Relaxed surfaces of Sr3BSbN2 (Pm-3m)

Miller indices refer to the conventional cell with roughly a = 7.7 Å. A slab's termination, or an adsorbate's site, needn't be the most stable one. Unless it was free, the lattice is the bulk crystal's, which may come from another functional.

A (100) slab (6 B, 12 N, 6 Sb and 18 Sr atoms), relaxed in r2SCAN+rVV10 with the first 17 atoms held:
42
Lattice="7.7978 0 0 0 7.7978 0 0 0 30.9956" pbc="T T F"
Sr 0 0 13.603
N 2.542 0 13.603
B 3.899 0 13.603
N 5.256 0 13.603
N 0 2.542 13.603
B 0 3.899 13.603
Sb 3.899 3.899 13.603
N 0 5.256 13.603
Sr 1.895 1.895 15.498
Sr 5.903 1.895 15.498
Sr 1.895 5.903 15.498
Sr 5.903 5.903 15.498
N 0 0 16.145
B 0 0 17.502
Sb 3.899 0 17.502
Sb 0 3.899 17.502
N 0 0 18.859
Sr 6.205 1.593 7.964
Sr 1.593 6.205 7.964
N 0 0 8.501
Sb 3.899 0 9.593
Sb 0 3.899 9.593
B 0 0 9.83
N 0 0 11.183
Sr 1.874 1.874 11.547
Sr 5.924 5.924 11.547
Sr 5.878 1.92 11.765
Sr 1.92 5.878 11.765
Sr 1.851 1.851 19.304
Sr 5.947 5.947 19.304
Sr 5.963 1.834 19.563
Sr 1.834 5.963 19.563
Sb 3.899 3.899 20.809
B 3.899 0 21.395
N 2.559 0.208 21.417
N 0.208 2.559 21.417
B 0 3.899 21.395
N 7.59 5.239 21.417
N 5.239 7.59 21.417
Sr 0 0 21.604
Sr 2.278 2.278 22.777
Sr 5.519 5.519 22.777

A (211) slab (12 B, 24 N, 12 Sb and 36 Sr atoms), relaxed in r2SCAN+rVV10:
84
Lattice="11.0278 0 0 0 13.5062 0 0 0 28.1338" pbc="T T F"
Sr 9.007 10.389 7.063
Sb 2.814 4.833 7.583
B 3.026 11.074 7.771
Sr 2.492 8.047 7.877
N 3.863 10.187 8.226
N 7.241 10.436 8.352
Sr 5.857 8.647 8.474
Sr 0.747 12.583 8.874
Sr 5.621 12.088 9.095
Sr 0.027 5.684 9.339
Sb 10.987 9.28 9.351
Sr 5.19 5.65 9.615
N 10.101 0.751 9.709
B 10.511 2.016 9.901
N 10.887 3.214 10.343
N 7.128 7.314 10.269
N 3.676 7.582 10.327
Sr 2.544 3.274 10.586
Sr 8.091 10.026 10.682
Sb 8.35 0.007 10.772
B 8.161 6.635 10.806
B 2.69 6.812 10.848
Sr 3.058 10.089 10.819
Sb 2.869 13.49 10.958
Sr 8.251 3.392 11.169
N 9.18 5.906 11.344
N 5.581 10.54 11.345
N 1.709 6.045 11.393
Sr 5.536 8.025 12.25
Sr 0.062 1.116 12.489
Sr 0.013 4.531 12.479
Sb 5.455 4.478 12.543
Sr 0.007 7.872 12.452
B 5.576 11.305 12.454
Sr 5.463 1.111 12.588
N 1.774 3.014 13.487
N 9.209 3.037 13.515
N 5.582 12.085 13.571
Sr 2.699 5.622 13.94
B 2.745 2.245 14.03
Sr 8.361 5.689 14.027
B 8.259 2.257 14.104
Sb 2.771 9.002 14.081
Sb 8.285 9.006 14.053
Sr 2.848 12.32 14.107
Sr 8.213 12.386 14.194
N 3.695 1.465 14.619
N 7.288 1.488 14.647
N 0.069 5.923 14.562
Sr 10.977 3.391 15.546
Sb 10.969 0.024 15.591
Sr 5.576 3.386 15.644
B 0.063 6.703 15.68
Sr 5.521 10.137 15.682
Sr 5.527 13.477 15.655
Sr 0.022 9.983 15.884
N 7.223 11.963 16.741
N 0.067 7.468 16.789
N 3.666 12.103 16.789
Sr 2.737 1.11 16.964
Sb 8.383 4.518 17.176
Sr 8.572 7.919 17.314
B 8.204 11.196 17.286
B 2.647 11.373 17.328
Sb 2.836 4.495 17.362
Sr 8.058 1.228 17.548
Sr 2.577 7.982 17.451
N 5.373 1.288 17.791
N 9.19 10.426 17.806
N 1.614 10.695 17.864
B 4.998 2.486 18.233
N 4.587 3.751 18.425
Sr 10.704 12.358 18.519
Sb 5.473 8.728 18.782
Sr 5.541 12.324 18.795
Sr 0.107 5.92 19.039
Sr 6.261 5.426 19.26
Sr 0.343 9.361 19.659
N 1.727 7.572 19.782
N 9.377 7.821 19.908
Sr 8.006 9.961 20.257
B 8.54 6.934 20.363
Sb 8.328 13.176 20.551
Sr 3.493 7.619 21.07

A (100) slab (6 B, 12 N, 6 Sb and 18 Sr atoms), relaxed in r2SCAN+rVV10 with the first 20 atoms held:
42
Lattice="7.7978 0 0 0 7.7978 0 0 0 29.1008" pbc="T T F"
B 0 0 11.599
Sb 3.899 0 11.599
Sb 0 3.899 11.599
N 0 0 12.956
Sr 1.895 1.895 13.603
Sr 5.903 1.895 13.603
Sr 1.895 5.903 13.603
Sr 5.903 5.903 13.603
Sr 0 0 15.498
N 2.542 0 15.498
B 3.899 0 15.498
N 5.256 0 15.498
N 0 2.542 15.498
B 0 3.899 15.498
Sb 3.899 3.899 15.498
N 0 5.256 15.498
Sr 1.895 1.895 17.393
Sr 5.903 1.895 17.393
Sr 1.895 5.903 17.393
Sr 5.903 5.903 17.393
Sr 0 0 7.02
Sb 3.899 3.899 7.466
B 3.899 0 7.803
B 0 3.899 7.803
N 2.546 0 7.869
N 5.252 0 7.869
N 0 2.546 7.869
N 0 5.252 7.869
Sr 1.827 1.827 9.461
Sr 5.971 1.827 9.461
Sr 1.827 5.971 9.461
Sr 5.971 5.971 9.461
N 0 0 10.256
N 0 0 18.08
B 0 0 19.427
Sb 3.899 0 19.548
Sb 0 3.899 19.548
N 0 0 20.791
Sr 1.845 1.845 21.368
Sr 5.953 1.845 21.368
Sr 1.845 5.953 21.368
Sr 5.953 5.953 21.368

A (110) slab (6 B, 12 N, 6 Sb and 18 Sr atoms), relaxed in r2SCAN+rVV10 with the first 19 atoms held:
42
Lattice="7.7978 0 0 0 11.0278 0 0 0 24.6306" pbc="T T F"
Sr 1.895 0 10.38
Sr 5.903 0 10.38
B 0 2.757 10.457
Sb 3.899 2.757 10.457
Sr 1.895 5.514 10.534
Sr 5.903 5.514 10.534
B 0 8.271 10.457
Sb 3.899 8.271 10.457
N 0 3.717 11.417
N 0 7.311 11.417
Sb 0 0 13.214
Sr 1.895 2.834 13.214
Sr 5.903 2.834 13.214
Sr 0 5.514 13.214
N 2.542 5.514 13.214
B 3.899 5.514 13.214
N 5.256 5.514 13.214
Sr 1.895 8.194 13.214
Sr 5.903 8.194 13.214
Sr 0 0 7.365
Sb 0 5.514 7.561
N 2.536 0 7.744
B 3.899 0 7.731
N 5.262 0 7.744
Sr 1.893 2.732 7.93
Sr 5.904 2.732 7.93
Sr 1.893 8.295 7.93
Sr 5.904 8.295 7.93
N 0 1.836 9.427
N 0 9.192 9.427
N 0 3.859 14.956
N 0 7.169 14.956
B 0 2.777 15.804
B 0 8.25 15.804
Sb 3.899 2.682 15.904
Sr 1.952 5.514 15.878
Sr 5.846 5.514 15.878
Sb 3.899 8.346 15.904
Sr 1.763 0 16.388
Sr 6.034 0 16.388
N 0 1.706 16.57
N 0 9.321 16.57

A (111) slab (9 B, 18 N, 9 Sb and 27 Sr atoms), relaxed in r2SCAN+rVV10 with the first 25 atoms held:
63
Lattice="11.0278 0 0 5.5139 9.5503 0 0 0 28.9062" pbc="T T F"
Sb 2.757 1.592 12.202
Sb 8.271 1.592 12.202
Sb 5.514 6.367 12.202
Sr 11.028 6.367 12.202
Sr 11.028 3.273 13.296
Sr 8.348 7.914 13.296
Sr 13.707 7.914 13.296
Sr 5.514 3.183 13.422
N 9.231 5.329 13.669
N 12.825 5.329 13.669
N 11.028 8.442 13.669
B 5.514 0 14.453
B 2.757 4.775 14.453
B 8.271 4.775 14.453
N 5.514 1.108 15.237
N 3.717 4.221 15.237
N 7.311 4.221 15.237
Sr 11.028 6.367 15.484
Sr 2.834 1.636 15.61
Sr 8.194 1.636 15.61
Sr 5.514 6.278 15.61
Sr 5.514 3.183 16.704
Sb 11.028 3.183 16.704
Sb 8.271 7.959 16.704
Sb 13.785 7.959 16.704
Sr 5.514 9.492 7.7
Sb 3.012 4.528 7.764
Sb 8.016 4.528 7.764
Sr 11.028 5.532 8.447
Sr 5.514 6.236 8.82
Sr 2.557 1.66 9.022
Sr 8.471 1.66 9.022
N 7.259 8.63 9.173
N 14.796 8.63 9.173
N 11.028 1.902 9.31
B 8.234 8.038 9.918
B 13.821 8.038 9.918
B 11.028 3.04 10.046
N 11.028 4.208 10.743
N 9.2 7.505 10.718
N 12.856 7.505 10.718
Sr 8.331 4.89 11.048
Sr 13.724 4.89 11.048
Sr 5.514 9.449 11.041
Sr 11.028 9.401 11.208
Sr 2.889 4.789 17.693
Sr 8.139 4.789 17.693
Sr 11.028 9.449 17.728
Sr 5.514 9.472 17.935
N 3.78 2.211 18.218
N 7.248 2.211 18.218
N 5.514 5.219 18.166
B 2.747 1.647 18.89
B 8.281 1.647 18.89
B 5.514 6.347 18.935
N 1.725 1.117 19.571
N 9.303 1.117 19.571
N 5.514 7.476 19.658
Sr 11.028 2.717 20.009
Sr 5.514 2.431 20.108
Sr 7.888 8.37 20.203
Sr 14.167 8.37 20.203
Sb 11.028 8.795 20.982

A (110) slab (12 B, 24 N, 12 Sb and 36 Sr atoms), relaxed in r2SCAN+rVV10:
84
Lattice="13.5062 0 0 4.5021 12.7338 0 0 0 26.4278" pbc="T T F"
Sb 4.564 3.209 7.456
N 7.236 8.626 7.747
B 6.592 9.8 7.669
N 5.83 10.936 7.675
Sr 13.358 0.183 7.839
Sr 6.144 6.075 7.875
Sr 9.628 9.122 7.904
Sr 3.286 0.333 8.043
Sr 3.753 9.525 8.011
N 16.685 11.469 9.432
N 1.35 0.869 9.622
N 10.311 7.61 9.603
N 7.53 5.5 9.732
Sr 9.993 5.033 10.048
Sr 6.016 1.934 10.234
Sr 3.2 4.424 10.226
B 15.828 11.01 10.384
Sr 5.707 11.135 10.436
Sb 9.157 11.238 10.359
B 2.136 1.493 10.542
Sb 9.306 1.67 10.462
Sb 13.307 4.664 10.478
Sb 4.407 7.773 10.453
Sr 7.842 7.859 10.464
B 11.206 8.093 10.48
B 6.757 4.843 10.603
Sr 12.532 11.307 10.624
Sr 12.514 1.56 10.733
Sr 14.476 7.684 10.669
N 14.984 10.5 11.313
N 2.943 2.091 11.435
N 12.095 8.607 11.376
N 5.972 4.173 11.48
B 6.873 0.042 13.214
Sr 3.58 0.141 13.214
N 6.085 1.127 13.214
Sr 4.524 3.12 13.214
Sr 7.927 3.217 13.214
Sr 1.251 3.287 13.214
N 2.983 5.19 13.214
Sr 5.485 6.143 13.214
Sr 12.213 6.318 13.214
B 15.709 6.281 13.214
Sb 8.943 6.469 13.214
N 14.92 7.398 13.214
Sr 16.775 9.433 13.214
Sr 13.535 9.518 13.214
Sr 10.278 9.568 13.214
N 12.163 11.658 13.214
Sb 4.627 12.496 13.214
Sr 14.682 12.643 13.214
N 5.972 4.173 14.947
N 2.943 2.091 14.992
N 12.095 8.607 15.051
N 14.984 10.5 15.115
Sr 12.514 1.56 15.695
B 6.757 4.843 15.825
Sr 14.476 7.684 15.759
Sr 12.532 11.307 15.803
B 2.136 1.493 15.886
B 11.206 8.093 15.948
Sb 9.306 1.67 15.965
Sb 13.307 4.664 15.95
Sb 4.407 7.773 15.974
Sr 7.842 7.859 15.963
B 15.828 11.01 16.044
Sr 5.707 11.135 15.992
Sb 9.157 11.238 16.069
Sr 6.016 1.934 16.194
Sr 3.2 4.424 16.202
Sr 9.993 5.033 16.38
N 7.53 5.5 16.696
N 1.35 0.869 16.805
N 10.311 7.61 16.824
N 16.685 11.469 16.996
Sr 3.286 0.333 18.385
Sr 3.753 9.525 18.417
Sr 9.628 9.122 18.524
Sr 13.358 0.183 18.589
Sr 6.144 6.075 18.553
N 7.236 8.626 18.68
B 6.592 9.8 18.759
N 5.83 10.936 18.753
Sb 4.564 3.209 18.972
